Relaxed structures from a DFT study of HNMe2 adsorbed on TiN(111), with a full layer of NH in the places of the next N

They can include metastable forms and reference structures, such as a clean host or a free molecule. Learned potentials proposed many of the starting structures, and made any amorphous part.

A slab (C2H19N49O12Ti48), relaxed in r2SCAN+rVV10 with the first 48 atoms held:
130
Lattice="10.3475 0 0 -5.1737 8.9612 0 0 0 31" pbc="T T F"
O 1.725 0 5
O 6.898 0 5
O -0.862 1.494 5
O 4.311 1.494 5
O 1.725 2.987 5
O 6.898 2.987 5
O -0.862 4.481 5
O 4.311 4.481 5
O -3.449 5.974 5
O 1.725 5.974 5
O -0.862 7.468 5
O 4.311 7.468 5
Ti 3.449 0 5.95
Ti 8.623 0 5.95
Ti 0.862 1.494 5.95
Ti 6.036 1.494 5.95
Ti -1.725 2.987 5.95
Ti 3.449 2.987 5.95
Ti 0.862 4.481 5.95
Ti 6.036 4.481 5.95
Ti -1.725 5.974 5.95
Ti 3.449 5.974 5.95
Ti -4.311 7.468 5.95
Ti 0.862 7.468 5.95
N 0 0 7.17
N 5.174 0 7.17
N 2.587 1.494 7.17
N 7.761 1.494 7.17
N 0 2.987 7.17
N 5.174 2.987 7.17
N -2.587 4.481 7.17
N 2.587 4.481 7.17
N 0 5.974 7.17
N 5.174 5.974 7.17
N -2.587 7.468 7.17
N 2.587 7.468 7.17
Ti 1.725 0 8.389
Ti 6.898 0 8.389
Ti -0.862 1.494 8.389
Ti 4.311 1.494 8.389
Ti 1.725 2.987 8.389
Ti 6.898 2.987 8.389
Ti -0.862 4.481 8.389
Ti 4.311 4.481 8.389
Ti -3.449 5.974 8.389
Ti 1.725 5.974 8.389
Ti -0.862 7.468 8.389
Ti 4.311 7.468 8.389
N 3.449 0 9.612
N 8.623 0 9.611
N 0.863 1.493 9.611
N 6.036 1.493 9.611
N -1.724 2.987 9.609
N 3.449 2.987 9.611
N 0.863 4.481 9.609
N 6.036 4.481 9.61
N -1.725 5.975 9.611
N 3.45 5.975 9.611
N -4.311 7.468 9.612
N 0.862 7.469 9.61
Ti 0.002 0 10.839
Ti 5.176 0.001 10.837
Ti 2.587 1.492 10.84
Ti 7.761 1.495 10.832
Ti -0.002 2.992 10.831
Ti 5.174 2.989 10.834
Ti -2.586 4.479 10.831
Ti 2.587 4.482 10.832
Ti 0.002 5.974 10.831
Ti 5.174 5.973 10.837
Ti -2.588 7.471 10.841
Ti 2.587 7.469 10.833
N -0.863 1.496 12.048
N 1.724 2.989 12.048
N -0.861 4.479 12.049
N 6.898 0 12.05
N 4.312 1.492 12.054
N 6.899 2.987 12.051
N 4.312 4.482 12.05
N 1.725 5.974 12.051
N 6.896 5.975 12.051
N -0.861 7.47 12.051
N 4.313 7.467 12.053
N -3.448 8.96 12.063
Ti 3.449 0.008 13.304
Ti 8.615 0.001 13.274
Ti 0.864 1.497 13.279
Ti 6.036 1.498 13.285
Ti -1.72 2.985 13.285
Ti 3.458 2.998 13.274
Ti 0.867 4.479 13.285
Ti 6.044 4.487 13.286
Ti -1.718 5.97 13.266
Ti 3.452 5.979 13.285
Ti -4.311 7.476 13.304
Ti 0.859 7.467 13.285
N 5.175 -0.001 14.36
N 10.342 0.004 14.357
N 2.588 1.502 14.357
N 7.763 1.492 14.356
N 0.002 2.985 14.358
N 5.175 2.99 14.355
N -2.584 4.483 14.354
N 2.588 4.479 14.356
N -0.002 5.973 14.354
N 5.175 5.973 14.36
N -2.582 7.46 14.353
N 2.585 7.469 14.355
H 10.219 0.075 15.361
H 7.754 1.486 15.371
H 2.569 1.636 15.362
H 0.004 2.962 15.373
H 5.173 2.988 15.369
H -2.577 4.465 15.368
H 2.581 4.475 15.371
H -0.006 5.95 15.368
H 5.17 5.951 15.374
H -2.508 7.315 15.353
H 2.571 7.461 15.369
H 0.008 8.943 15.374
H -3.419 8.899 16.141
H 3.683 0.773 17.181
H 5.25 7.645 17.191
N -3.388 8.851 17.156
H -3.585 6.715 17.287
H -1.437 7.96 17.281
C -4.083 7.655 17.594
C -2.002 8.86 17.588
H -4.152 7.647 18.685
H -1.957 8.918 18.679

A slab (C2H19N49O12Ti48), relaxed in r2SCAN+rVV10 with the first 48 atoms held:
130
Lattice="10.3475 0 0 -5.1737 8.9612 0 0 0 31" pbc="T T F"
O 1.725 0 5
O 6.898 0 5
O -0.862 1.494 5
O 4.311 1.494 5
O 1.725 2.987 5
O 6.898 2.987 5
O -0.862 4.481 5
O 4.311 4.481 5
O -3.449 5.974 5
O 1.725 5.974 5
O -0.862 7.468 5
O 4.311 7.468 5
Ti 3.449 0 5.95
Ti 8.623 0 5.95
Ti 0.862 1.494 5.95
Ti 6.036 1.494 5.95
Ti -1.725 2.987 5.95
Ti 3.449 2.987 5.95
Ti 0.862 4.481 5.95
Ti 6.036 4.481 5.95
Ti -1.725 5.974 5.95
Ti 3.449 5.974 5.95
Ti -4.311 7.468 5.95
Ti 0.862 7.468 5.95
N 0 0 7.17
N 5.174 0 7.17
N 2.587 1.494 7.17
N 7.761 1.494 7.17
N 0 2.987 7.17
N 5.174 2.987 7.17
N -2.587 4.481 7.17
N 2.587 4.481 7.17
N 0 5.974 7.17
N 5.174 5.974 7.17
N -2.587 7.468 7.17
N 2.587 7.468 7.17
Ti 1.725 0 8.389
Ti 6.898 0 8.389
Ti -0.862 1.494 8.389
Ti 4.311 1.494 8.389
Ti 1.725 2.987 8.389
Ti 6.898 2.987 8.389
Ti -0.862 4.481 8.389
Ti 4.311 4.481 8.389
Ti -3.449 5.974 8.389
Ti 1.725 5.974 8.389
Ti -0.862 7.468 8.389
Ti 4.311 7.468 8.389
N 3.449 0 9.612
N 8.623 0 9.611
N 0.863 1.493 9.612
N 6.035 1.494 9.61
N -1.724 2.987 9.61
N 3.449 2.987 9.611
N 0.862 4.48 9.61
N 6.036 4.482 9.61
N -1.725 5.975 9.611
N 3.45 5.975 9.61
N -4.311 7.469 9.612
N 0.862 7.468 9.61
Ti 0.002 0.001 10.84
Ti 5.177 0 10.835
Ti 2.586 1.492 10.841
Ti 7.761 1.496 10.832
Ti -0.002 2.99 10.835
Ti 5.175 2.989 10.832
Ti -2.587 4.48 10.833
Ti 2.588 4.483 10.832
Ti 0.001 5.975 10.833
Ti 5.173 5.973 10.834
Ti -2.587 7.47 10.84
Ti 2.586 7.468 10.832
N 6.897 0.001 12.049
N -0.862 4.48 12.05
N 4.313 4.483 12.05
N 6.896 5.974 12.05
N 4.312 7.466 12.05
N 1.725 0 12.063
N -0.861 1.496 12.052
N 4.312 1.493 12.05
N 1.723 2.987 12.05
N 6.899 2.988 12.051
N 1.725 5.976 12.051
N -0.861 7.471 12.052
Ti 3.449 0.006 13.3
Ti 8.615 0.006 13.268
Ti 0.867 1.497 13.299
Ti 6.034 1.501 13.282
Ti -1.721 2.988 13.287
Ti 3.455 2.998 13.275
Ti 0.869 4.483 13.282
Ti 6.042 4.488 13.286
Ti -1.716 5.971 13.269
Ti 3.452 5.983 13.286
Ti -4.309 7.473 13.294
Ti 0.86 7.471 13.286
N 5.174 0.002 14.361
N 10.343 0 14.356
N 2.595 1.507 14.351
N 7.761 1.493 14.355
N 0.002 2.988 14.361
N 5.174 2.99 14.354
N -2.584 4.484 14.356
N 2.589 4.483 14.354
N -0.001 5.974 14.355
N 5.175 5.977 14.361
N -2.585 7.465 14.357
N 2.588 7.472 14.355
H 5.18 0.014 15.375
H 7.742 1.482 15.369
H 2.628 1.57 15.366
H 0.01 2.998 15.375
H 5.156 2.977 15.368
H 2.587 4.461 15.368
H 7.761 4.466 15.37
H -0.002 5.953 15.369
H 5.162 5.954 15.376
H -2.534 7.308 15.357
H 2.574 7.461 15.37
H 5.002 8.927 15.355
H 1.734 0.047 16.169
N 1.877 0.298 17.144
H 0 1.212 17.241
H -1.556 8.109 17.24
C 0.589 0.472 17.789
C -2.492 8.239 17.788
H -2.992 7.256 17.858
H 5.171 8.503 17.86
H 0.734 0.846 18.806
H -2.243 8.553 18.805

A slab (C2H19N49O12Ti48), relaxed in r2SCAN+rVV10 with the first 48 atoms held:
130
Lattice="10.3475 0 0 -5.1737 8.9612 0 0 0 31" pbc="T T F"
O 1.725 0 5
O 6.898 0 5
O -0.862 1.494 5
O 4.311 1.494 5
O 1.725 2.987 5
O 6.898 2.987 5
O -0.862 4.481 5
O 4.311 4.481 5
O -3.449 5.974 5
O 1.725 5.974 5
O -0.862 7.468 5
O 4.311 7.468 5
Ti 3.449 0 5.95
Ti 8.623 0 5.95
Ti 0.862 1.494 5.95
Ti 6.036 1.494 5.95
Ti -1.725 2.987 5.95
Ti 3.449 2.987 5.95
Ti 0.862 4.481 5.95
Ti 6.036 4.481 5.95
Ti -1.725 5.974 5.95
Ti 3.449 5.974 5.95
Ti -4.311 7.468 5.95
Ti 0.862 7.468 5.95
N 0 0 7.17
N 5.174 0 7.17
N 2.587 1.494 7.17
N 7.761 1.494 7.17
N 0 2.987 7.17
N 5.174 2.987 7.17
N -2.587 4.481 7.17
N 2.587 4.481 7.17
N 0 5.974 7.17
N 5.174 5.974 7.17
N -2.587 7.468 7.17
N 2.587 7.468 7.17
Ti 1.725 0 8.389
Ti 6.898 0 8.389
Ti -0.862 1.494 8.389
Ti 4.311 1.494 8.389
Ti 1.725 2.987 8.389
Ti 6.898 2.987 8.389
Ti -0.862 4.481 8.389
Ti 4.311 4.481 8.389
Ti -3.449 5.974 8.389
Ti 1.725 5.974 8.389
Ti -0.862 7.468 8.389
Ti 4.311 7.468 8.389
N 3.449 0 9.611
N 8.623 0 9.611
N 0.863 1.493 9.611
N 6.036 1.494 9.61
N -1.724 2.987 9.609
N 3.449 2.987 9.61
N 0.863 4.481 9.61
N 6.036 4.481 9.611
N -1.725 5.975 9.611
N 3.45 5.975 9.611
N -4.312 7.468 9.612
N 0.863 7.468 9.61
Ti 5.176 0.001 10.834
Ti 2.588 1.494 10.838
Ti 7.76 1.497 10.832
Ti -0.002 2.991 10.832
Ti 5.173 2.987 10.832
Ti -2.586 4.481 10.833
Ti 2.587 4.48 10.834
Ti 0.002 5.976 10.832
Ti 5.174 5.976 10.838
Ti -2.587 7.469 10.838
Ti 2.587 7.468 10.837
Ti -5.172 8.959 10.839
N 6.897 0.001 12.05
N -0.864 1.496 12.047
N 6.899 2.987 12.05
N -0.862 4.48 12.05
N -0.861 7.469 12.05
N 4.312 1.494 12.052
N 1.725 2.989 12.05
N 4.311 4.481 12.05
N -3.45 5.977 12.053
N 1.725 5.975 12.052
N 4.314 7.467 12.057
N -3.449 8.958 12.058
Ti 3.448 0.006 13.288
Ti 8.619 0.003 13.276
Ti 0.868 1.502 13.276
Ti 6.036 1.496 13.282
Ti -1.721 2.987 13.288
Ti 3.456 2.996 13.288
Ti 0.866 4.485 13.282
Ti 6.043 4.482 13.274
Ti -1.723 5.971 13.273
Ti 3.452 5.982 13.288
Ti -4.31 7.473 13.309
Ti 0.858 7.47 13.288
N -0.005 0.01 14.35
N 5.172 0 14.359
N 2.588 1.499 14.353
N 7.762 1.492 14.357
N 0.002 2.986 14.357
N 5.176 2.99 14.355
N -2.586 4.48 14.352
N 2.589 4.483 14.358
N -0.003 5.975 14.355
N 5.175 5.972 14.363
N -2.584 7.466 14.362
N 2.583 7.471 14.353
H 10.269 0.115 15.355
H 2.57 1.494 15.367
H 7.748 1.487 15.371
H -0.004 2.986 15.372
H 5.18 2.978 15.37
H 2.574 4.468 15.373
H 7.747 4.486 15.367
H 5.167 5.83 15.367
H -0.011 5.955 15.37
H -2.47 7.391 15.367
H 2.58 7.474 15.367
H 0.003 8.957 15.373
H 6.008 7.512 16.232
N -4.396 7.618 17.241
H -2.683 8.819 17.248
H 0.98 0.796 17.259
H 4.051 6.742 17.26
H 4 8.52 17.268
C 4.555 7.635 17.635
C -3.707 8.835 17.628
H 4.48 7.632 18.726
H -3.662 8.901 18.718

A slab (C2H19N49O12Ti48), relaxed in r2SCAN+rVV10 with the first 48 atoms held:
130
Lattice="10.3475 0 0 -5.1737 8.9612 0 0 0 31" pbc="T T F"
O 1.725 0 5
O 6.898 0 5
O -0.862 1.494 5
O 4.311 1.494 5
O 1.725 2.987 5
O 6.898 2.987 5
O -0.862 4.481 5
O 4.311 4.481 5
O -3.449 5.974 5
O 1.725 5.974 5
O -0.862 7.468 5
O 4.311 7.468 5
Ti 3.449 0 5.95
Ti 8.623 0 5.95
Ti 0.862 1.494 5.95
Ti 6.036 1.494 5.95
Ti -1.725 2.987 5.95
Ti 3.449 2.987 5.95
Ti 0.862 4.481 5.95
Ti 6.036 4.481 5.95
Ti -1.725 5.974 5.95
Ti 3.449 5.974 5.95
Ti -4.311 7.468 5.95
Ti 0.862 7.468 5.95
N 0 0 7.17
N 5.174 0 7.17
N 2.587 1.494 7.17
N 7.761 1.494 7.17
N 0 2.987 7.17
N 5.174 2.987 7.17
N -2.587 4.481 7.17
N 2.587 4.481 7.17
N 0 5.974 7.17
N 5.174 5.974 7.17
N -2.587 7.468 7.17
N 2.587 7.468 7.17
Ti 1.725 0 8.389
Ti 6.898 0 8.389
Ti -0.862 1.494 8.389
Ti 4.311 1.494 8.389
Ti 1.725 2.987 8.389
Ti 6.898 2.987 8.389
Ti -0.862 4.481 8.389
Ti 4.311 4.481 8.389
Ti -3.449 5.974 8.389
Ti 1.725 5.974 8.389
Ti -0.862 7.468 8.389
Ti 4.311 7.468 8.389
N 3.45 0 9.612
N 8.623 0 9.61
N 0.863 1.493 9.61
N 6.036 1.494 9.611
N -1.724 2.988 9.61
N 3.449 2.987 9.61
N 0.862 4.481 9.611
N 6.037 4.481 9.61
N -1.724 5.975 9.612
N 3.449 5.975 9.61
N -4.311 7.468 9.611
N 0.861 7.468 9.612
Ti 0 0.001 10.832
Ti 5.174 0 10.84
Ti 2.586 1.498 10.835
Ti 7.763 1.495 10.832
Ti 0 2.986 10.833
Ti 5.174 2.989 10.833
Ti 2.588 4.482 10.833
Ti 7.76 4.479 10.836
Ti -0.001 5.977 10.841
Ti 5.173 5.975 10.832
Ti -2.584 7.468 10.84
Ti 2.59 7.469 10.833
N 1.726 2.986 12.05
N 6.899 2.989 12.049
N 1.726 5.976 12.05
N 4.31 7.468 12.05
N 1.727 8.96 12.049
N 1.726 0.002 12.05
N -0.863 1.494 12.051
N 4.309 1.494 12.052
N -0.865 4.481 12.052
N 4.311 4.481 12.052
N -3.448 5.973 12.051
N -0.862 7.468 12.063
Ti 3.452 0.002 13.298
Ti 8.62 0.006 13.285
Ti 0.864 1.492 13.283
Ti 6.043 1.508 13.268
Ti -1.72 2.994 13.286
Ti 3.454 2.987 13.287
Ti 0.868 4.475 13.27
Ti 6.037 4.489 13.282
Ti -1.723 5.981 13.302
Ti 3.446 5.976 13.286
Ti 0.863 7.471 13.292
Ti 6.03 7.471 13.275
N 5.178 0.006 14.354
N 10.346 0 14.354
N 2.587 1.493 14.361
N 7.758 1.496 14.356
N 0.002 2.989 14.355
N 5.176 2.987 14.355
N -2.587 4.482 14.36
N 2.584 4.481 14.356
N 0.004 5.972 14.355
N 5.172 5.976 14.354
N -2.599 7.468 14.353
N 2.585 7.469 14.361
H 5.282 0.125 15.354
H 2.562 1.476 15.376
H 7.759 1.492 15.37
H 0.005 2.968 15.369
H 5.18 2.988 15.37
H 2.582 4.463 15.37
H 7.73 4.469 15.374
H 0.095 5.845 15.356
H 5.173 5.974 15.368
H -2.696 7.477 15.365
H 2.596 7.459 15.376
H 5.174 8.943 15.368
H -0.925 7.513 16.168
H -1.161 5.418 17.194
N -1.15 7.508 17.159
H 4.319 0.612 17.305
H 0.381 6.118 17.747
C -0.716 6.252 17.743
H 0.577 8.623 17.782
C -0.528 8.654 17.797
H -1.057 6.19 18.779
H -0.84 8.708 18.843

A slab (C2H19N49O12Ti48), relaxed in rev-vdW-DF2 with the first 48 atoms held:
130
Lattice="10.362 0 0 -5.181 8.9737 0 0 0 31.0434" pbc="T T F"
O 1.727 0 5.007
O 6.908 0 5.007
O -0.863 1.496 5.007
O 4.317 1.496 5.007
O 1.727 2.991 5.007
O 6.908 2.991 5.007
O -0.863 4.487 5.007
O 4.317 4.487 5.007
O -3.454 5.982 5.007
O 1.727 5.982 5.007
O -0.863 7.479 5.007
O 4.317 7.479 5.007
Ti 3.454 0 5.958
Ti 8.635 0 5.958
Ti 0.863 1.496 5.958
Ti 6.045 1.496 5.958
Ti -1.727 2.991 5.958
Ti 3.454 2.991 5.958
Ti 0.863 4.487 5.958
Ti 6.045 4.487 5.958
Ti -1.727 5.982 5.958
Ti 3.454 5.982 5.958
Ti -4.317 7.479 5.958
Ti 0.863 7.479 5.958
N 0 0 7.18
N 5.181 0 7.18
N 2.591 1.496 7.18
N 7.772 1.496 7.18
N 0 2.991 7.18
N 5.181 2.991 7.18
N -2.591 4.487 7.18
N 2.591 4.487 7.18
N 0 5.982 7.18
N 5.181 5.982 7.18
N -2.591 7.479 7.18
N 2.591 7.479 7.18
Ti 1.727 0 8.401
Ti 6.908 0 8.401
Ti -0.863 1.496 8.401
Ti 4.317 1.496 8.401
Ti 1.727 2.991 8.401
Ti 6.908 2.991 8.401
Ti -0.863 4.487 8.401
Ti 4.317 4.487 8.401
Ti -3.454 5.982 8.401
Ti 1.727 5.982 8.401
Ti -0.863 7.479 8.401
Ti 4.317 7.479 8.401
N 3.454 0.001 9.625
N 8.636 0.001 9.624
N 0.864 1.495 9.624
N 6.044 1.496 9.624
N -1.727 2.991 9.622
N 3.454 2.991 9.624
N 0.864 4.487 9.622
N 6.044 4.488 9.623
N -1.727 5.984 9.624
N 3.455 5.984 9.624
N -4.317 7.479 9.625
N 0.863 7.479 9.623
Ti 7.772 1.498 10.848
Ti -0.001 2.997 10.847
Ti 5.181 2.993 10.85
Ti -2.59 4.486 10.847
Ti 2.591 4.489 10.848
Ti 0.003 5.983 10.847
Ti 2.591 7.48 10.849
Ti 0.002 0.001 10.855
Ti 5.184 0.002 10.852
Ti 2.591 1.495 10.856
Ti 5.181 5.982 10.853
Ti -2.591 7.481 10.857
N 6.907 0.001 12.066
N -0.864 1.498 12.063
N 4.318 1.495 12.07
N 1.726 2.994 12.064
N 6.909 2.992 12.067
N -0.862 4.486 12.065
N 4.318 4.489 12.066
N 1.727 5.983 12.067
N 6.906 5.984 12.067
N -0.863 7.481 12.067
N 4.319 7.478 12.069
N -3.453 8.973 12.078
Ti 3.453 0.008 13.319
Ti 8.626 0.001 13.289
Ti 0.865 1.499 13.294
Ti 6.044 1.5 13.3
Ti -1.723 2.989 13.3
Ti 3.463 3.002 13.29
Ti 0.868 4.485 13.3
Ti 6.052 4.493 13.3
Ti -1.721 5.977 13.281
Ti 3.456 5.988 13.3
Ti -4.318 7.487 13.32
Ti 0.859 7.477 13.3
N 5.181 -0.001 14.386
N 10.356 0.004 14.381
N 2.591 1.504 14.381
N 7.773 1.494 14.382
N 0.002 2.989 14.384
N 5.182 2.994 14.381
N -2.588 4.489 14.38
N 2.592 4.486 14.382
N -0.002 5.982 14.38
N 5.182 5.983 14.386
N -2.586 7.472 14.38
N 2.589 7.479 14.38
H 10.237 0.08 15.395
H 7.765 1.49 15.406
H 2.573 1.633 15.396
H 0.005 2.969 15.408
H 5.182 2.995 15.405
H -2.58 4.472 15.403
H 2.586 4.483 15.406
H -0.005 5.96 15.403
H 5.176 5.959 15.409
H -2.509 7.328 15.39
H 2.575 7.474 15.404
H 0.011 8.959 15.41
H -3.424 8.892 16.228
H 3.663 0.799 17.295
H 5.224 7.665 17.276
N -3.416 8.87 17.253
H -3.621 6.731 17.47
H -1.457 7.991 17.482
C -4.131 7.692 17.718
C -2.042 8.908 17.729
H 3.15 0.046 18.825
H -4.243 7.731 18.813

A slab (C2H19N49O12Ti48), relaxed in vdW-DF2 with the first 48 atoms held:
130
Lattice="10.6041 0 0 -5.3021 9.1834 0 0 0 31.7688" pbc="T T F"
O 1.768 0 5.124
O 7.069 0 5.124
O -0.883 1.531 5.124
O 4.418 1.531 5.124
O 1.768 3.061 5.124
O 7.069 3.061 5.124
O -0.883 4.592 5.124
O 4.418 4.592 5.124
O -3.535 6.122 5.124
O 1.768 6.122 5.124
O -0.883 7.653 5.124
O 4.418 7.653 5.124
Ti 3.534 0 6.098
Ti 8.837 0 6.098
Ti 0.883 1.531 6.098
Ti 6.186 1.531 6.098
Ti -1.768 3.061 6.098
Ti 3.534 3.061 6.098
Ti 0.883 4.592 6.098
Ti 6.186 4.592 6.098
Ti -1.768 6.122 6.098
Ti 3.534 6.122 6.098
Ti -4.418 7.653 6.098
Ti 0.883 7.653 6.098
N 0 0 7.348
N 5.302 0 7.348
N 2.651 1.531 7.348
N 7.953 1.531 7.348
N 0 3.061 7.348
N 5.302 3.061 7.348
N -2.651 4.592 7.348
N 2.651 4.592 7.348
N 0 6.122 7.348
N 5.302 6.122 7.348
N -2.651 7.653 7.348
N 2.651 7.653 7.348
Ti 1.768 0 8.597
Ti 7.069 0 8.597
Ti -0.883 1.531 8.597
Ti 4.418 1.531 8.597
Ti 1.768 3.061 8.597
Ti 7.069 3.061 8.597
Ti -0.883 4.592 8.597
Ti 4.418 4.592 8.597
Ti -3.535 6.122 8.597
Ti 1.768 6.122 8.597
Ti -0.883 7.653 8.597
Ti 4.418 7.653 8.597
N 3.534 0.001 9.849
N 8.837 0 9.847
N 0.884 1.53 9.848
N 6.186 1.531 9.847
N -1.767 3.061 9.846
N 3.535 3.061 9.848
N 0.884 4.592 9.846
N 6.186 4.593 9.847
N -1.767 6.123 9.848
N 3.535 6.123 9.847
N -4.418 7.654 9.848
N 0.884 7.654 9.847
Ti 0.002 0.001 11.107
Ti 5.305 0.001 11.104
Ti 2.651 1.531 11.107
Ti 7.954 1.533 11.1
Ti -0.001 3.066 11.101
Ti 5.303 3.063 11.102
Ti -2.651 4.59 11.1
Ti 2.651 4.594 11.1
Ti 0.003 6.123 11.1
Ti 5.302 6.122 11.105
Ti -2.651 7.656 11.108
Ti 2.651 7.654 11.101
N 7.069 0 12.345
N -0.884 1.532 12.344
N 4.419 1.53 12.347
N 1.766 3.063 12.344
N 7.07 3.061 12.346
N -0.883 4.59 12.344
N 4.419 4.593 12.345
N 1.768 6.122 12.346
N 7.068 6.122 12.345
N -0.882 7.654 12.345
N 4.419 7.652 12.347
N 1.768 0 12.355
Ti 3.534 0.006 13.628
Ti 8.829 0.001 13.605
Ti 0.886 1.532 13.614
Ti 6.185 1.535 13.615
Ti -1.764 3.059 13.616
Ti 3.543 3.071 13.605
Ti 0.889 4.59 13.616
Ti 6.193 4.598 13.616
Ti -1.761 6.118 13.598
Ti 3.537 6.128 13.615
Ti -4.418 7.66 13.628
Ti 0.88 7.652 13.616
N 5.302 -0.001 14.699
N 10.599 0.002 14.695
N 2.653 1.536 14.695
N 7.954 1.529 14.695
N 0.001 3.059 14.697
N 5.303 3.063 14.694
N -2.649 4.593 14.693
N 2.652 4.591 14.695
N -0.001 6.121 14.693
N 5.303 6.123 14.698
N -2.647 7.646 14.688
N 2.65 7.654 14.694
H 10.508 0.039 15.709
H 7.951 1.524 15.714
H 2.658 1.628 15.71
H 0.002 3.049 15.717
H 5.302 3.064 15.714
H -2.643 4.585 15.713
H 2.649 4.587 15.714
H -0.006 6.108 15.713
H 5.297 6.107 15.718
H -2.599 7.554 15.7
H 2.641 7.651 15.713
H 0.009 9.175 15.718
H -3.515 9.137 16.762
H 3.765 0.73 17.774
H -3.664 6.864 17.786
H 5.433 7.813 17.782
H -1.467 8.134 17.782
N -3.445 9.02 17.77
C -4.148 7.785 18.161
C -2.023 9.013 18.157
H -1.943 9.018 19.246
H -4.188 7.72 19.251
